Relaxed surfaces of SiHgMg (F-43m)

Miller indices refer to the conventional cell with roughly a = 6.3 Å. A slab's termination, or an adsorbate's site, needn't be the most stable one. Unless it was free, the lattice is the bulk crystal's, which may come from another functional.

A (111) slab (4 Hg, 4 Mg and 4 Si atoms), relaxed in r2SCAN with the first 6 atoms held:
12
Lattice="4.4691 0 0 -2.2345 3.8703 0 0 0 27.0915" pbc="T T F"
Hg 0 2.58 10.809
Si 2.235 1.29 11.721
Mg 0 0 12.633
Hg 2.235 1.29 14.458
Si 0 0 15.37
Mg 0 2.58 16.282
Hg 0 0 7.638
Si 0 2.58 7.946
Mg 2.235 1.29 9.037
Hg 0 0 18.016
Si 0 2.58 19.114
Mg 2.235 1.29 19.686

A (331) slab (10 Hg, 10 Mg and 10 Si atoms), relaxed in r2SCAN with the first 12 atoms held:
30
Lattice="4.4691 0 0 2.2345 9.7402 0 0 0 28.0947" pbc="T T F"
Hg 4.469 1.025 11.51
Si 4.469 9.228 11.872
Mg 2.235 7.69 12.235
Hg 2.235 4.614 12.96
Si 4.469 3.076 13.322
Mg 2.235 1.538 13.685
Hg 4.469 8.202 14.41
Si 2.235 6.664 14.772
Mg 4.469 5.126 15.135
Hg 4.469 2.051 15.86
Si 2.235 0.513 16.222
Mg 2.235 8.715 16.585
Si 4.469 8.065 7.407
Hg 2.235 9.503 7.603
Mg 2.235 6.596 7.84
Si 4.469 2.078 8.872
Hg 2.235 3.413 8.918
Mg 2.235 0.423 9.303
Hg 4.469 7.228 10.001
Si 2.235 5.639 10.382
Mg 4.469 4.133 10.805
Hg 2.235 5.619 17.271
Si 4.469 4.126 17.714
Mg 2.235 2.526 18.104
Hg 4.469 9.359 18.749
Si 2.235 7.683 19.188
Mg 4.469 6.276 19.356
Hg 4.469 2.824 20.013
Si 2.235 1.567 20.747
Mg 4.469 0.047 20.812

A (110) slab (7 Hg, 7 Mg and 7 Si atoms), relaxed in r2SCAN:
21
Lattice="4.4691 0 0 0 6.3202 0 0 0 27.7273" pbc="T T F"
Si 2.235 4.718 7.012
Mg 0 3.189 7.121
Hg 0 6.113 7.403
Si 0 1.618 9.34
Hg 2.235 3.256 9.345
Mg 2.235 6.301 9.342
Hg 0 0.006 11.628
Mg 0 3.175 11.596
Si 2.235 4.762 11.638
Mg 2.235 0.02 13.864
Si 0 1.619 13.864
Hg 2.235 3.197 13.864
Hg 0 0.006 16.1
Mg 0 3.175 16.131
Si 2.235 4.762 16.089
Si 0 1.618 18.388
Hg 2.235 3.256 18.382
Mg 2.235 6.301 18.386
Hg 0 6.113 20.324
Mg 0 3.189 20.607
Si 2.235 4.718 20.715

A (211) slab (10 Hg, 10 Mg and 10 Si atoms), relaxed in r2SCAN with the first 12 atoms held:
30
Lattice="4.4691 0 0 0 10.947 0 0 0 25.931" pbc="T T F"
Hg 2.235 0 11.03
Si 2.235 2.737 11.03
Mg 2.235 5.473 11.03
Mg 0 1.824 12.32
Hg 0 7.298 12.32
Si 0 10.035 12.32
Hg 2.235 3.649 13.611
Si 2.235 6.386 13.611
Mg 2.235 9.122 13.611
Hg 0 0 14.901
Si 0 2.737 14.901
Mg 0 5.473 14.901
Si 4.467 3.003 7.182
Mg 2.234 4.659 7.377
Hg 4.465 0.309 7.624
Si 2.229 9.981 8.334
Mg 2.232 1.873 8.359
Hg 2.231 7.345 8.469
Si 4.466 6.347 9.579
Mg 4.464 9.084 9.745
Hg 0 3.645 9.766
Hg 2.301 7.414 16.174
Si 2.217 10.074 16.17
Mg 2.228 1.851 16.327
Si 0.061 6.479 17.445
Hg 0.05 3.426 17.632
Mg 0.059 9.193 17.662
Mg 2.303 5.328 18.403
Si 2.282 2.76 18.897
Hg 3.326 0.328 18.961
